Relaxed surfaces of CuAlTe2 (I-42d)

Miller indices refer to the conventional cell with roughly a = 6.0 Å, c = 11.9 Å. A slab's termination, or an adsorbate's site, needn't be the most stable one. Unless it was free, the lattice is the bulk crystal's, which may come from another functional.

A (100) slab (8 Al, 8 Cu and 16 Te atoms), relaxed in r2SCAN+rVV10:
32
Lattice="6.0151 0 0 0 11.9513 0 0 0 26.2901" pbc="T T F"
Te 1.237 7.254 8.34
Cu 3.009 2.914 8.513
Te 4.627 4.696 8.521
Te 1.244 1.265 8.567
Te 4.509 10.474 8.644
Al 2.747 8.828 9.505
Al 5.957 3.09 10.03
Cu 3.031 6.28 9.957
Cu 0.229 8.958 10.019
Al 3.083 0.176 10.107
Te 1.665 4.527 11.514
Te 4.587 7.553 11.608
Te 1.559 10.481 11.649
Te 4.572 1.584 11.75
Cu 2.937 3.005 13.109
Al 0.11 5.896 13.056
Al 3.118 9.043 13.234
Cu 5.945 11.934 13.181
Te 1.564 1.403 14.54
Te 4.566 4.458 14.641
Te 1.58 7.386 14.683
Te 4.672 10.412 14.776
Al 0.075 2.812 16.183
Cu 3.236 5.981 16.271
Cu 0.023 8.659 16.333
Al 2.95 11.849 16.26
Al 5.754 6.111 16.786
Te 1.501 4.465 17.646
Te 4.251 1.723 17.723
Cu 0.002 0.074 17.777
Te 1.619 10.243 17.769
Te 4.244 7.685 17.951

A (001) slab (6 Al, 6 Cu and 12 Te atoms), relaxed in r2SCAN+rVV10:
24
Lattice="6.0151 0 0 0 6.0151 0 0 0 32.1869" pbc="T T F"
Te 1.873 1.662 6.759
Cu 0.576 2.372 8.748
Al 2.55 0.534 8.824
Te 4.595 1.563 10.127
Te 1.492 4.48 10.058
Cu 3.016 3.029 11.56
Al 6.005 5.956 11.641
Te 1.565 1.503 13.078
Te 4.43 4.492 13.131
Cu 2.993 0.011 14.602
Al 0.005 2.991 14.596
Te 4.511 1.438 16.093
Te 1.504 4.558 16.093
Cu 0.015 0.011 17.585
Al 3.003 2.991 17.591
Te 1.442 1.503 19.109
Te 4.592 4.492 19.056
Al 3.017 5.956 20.546
Cu 6.006 3.029 20.627
Te 4.428 1.563 22.06
Te 1.516 4.48 22.129
Al 0.458 0.534 23.363
Cu 2.432 2.372 23.439
Te 1.135 1.662 25.428

A (110) slab (10 Al, 10 Cu and 20 Te atoms), relaxed in r2SCAN+rVV10 with the first 16 atoms held:
40
Lattice="7.3348 0 0 -2.402 6.9303 0 0 0 33.4776" pbc="T T F"
Al 3.667 0 13.549
Cu -1.201 3.465 13.549
Te -1.207 6.032 13.51
Te 3.706 2.631 13.588
Te 0.039 2.631 15.637
Al 0 0 15.675
Cu 2.466 3.465 15.675
Te 2.46 6.032 15.714
Cu 3.667 0 17.802
Te 3.661 2.567 17.763
Al -1.201 3.465 17.802
Te -1.162 6.096 17.841
Cu 0 0 19.929
Al 2.466 3.465 19.929
Te 2.505 6.096 19.89
Te -0.006 2.567 19.968
Te 2.338 5.993 6.787
Te -0.129 2.595 7.113
Cu 2.066 3.717 7.78
Al 6.697 0.161 7.927
Cu 1.587 6.864 9.069
Te 3.682 2.527 9.29
Al -1.211 3.527 9.289
Te -1.049 6.145 9.315
Cu 0.026 0 11.38
Al 2.453 3.431 11.428
Te 2.517 6.069 11.369
Te -0.03 2.574 11.46
Te -1.231 6.039 22.017
Al 1.252 6.897 22.05
Te 3.718 2.604 22.109
Cu -1.175 3.465 22.098
Al -0.01 0.062 24.188
Te 0.152 2.68 24.163
Te 2.481 5.993 24.187
Cu 2.788 3.399 24.409
Al 5.496 3.626 25.551
Cu 3.267 0.251 25.698
Te -1.33 6.06 26.365
Te 3.539 2.528 26.691
